Relaxed crystal structures

PbO (Pbcm), relaxed in HSEsol:
{"group": "Pbcm", "cell": {"a": 6.032, "b": 5.588, "c": 4.643}, "sites": [["Pb", "4d", 0.2231, 0.984, 0.25], ["O", "4d", 0.8735, 0.0983, 0.25]]}

Cs3In(O2)3 (R32), relaxed in r2SCAN:
{"group": "R32", "cell": {"a": 7.142, "c": 15.448}, "sites": [["In", "3a", 0, 0, 0], ["Cs", "3b", 0, 0, 0.5], ["Cs", "6c", 0, 0, 0.2513], ["O", "18f", 0.2481, 0.9431, 0.045]]}

Cs2In2O3(O2) (C2), relaxed in r2SCAN:
{"group": "C2", "cell": {"a": 11.912, "b": 6.166, "c": 7.066, "beta": 133.14}, "sites": [["In", "4c", 0.8681, 0, 0.1462], ["Cs", "4c", 0.3837, 0.0077, 0.6213], ["O", "4c", 0.0424, 0.0371, 0.1412], ["O", "2b", 0, 0.852, 0.5], ["O", "4c", 0.8011, 0.3034, 0.1502]]}

In2Si4O9 (P63/m), relaxed in r2SCAN:
{"group": "P6_3/m", "cell": {"a": 6.722, "c": 9.504}, "sites": [["In", "4f", "1/3", "2/3", 0.066], ["Si", "2b", 0, 0, 0], ["Si", "6h", 0.3683, 0.2316, 0.25], ["O", "6h", 0.4968, 0.0777, 0.25], ["O", "12i", 0.2311, 0.2027, 0.1069]]}
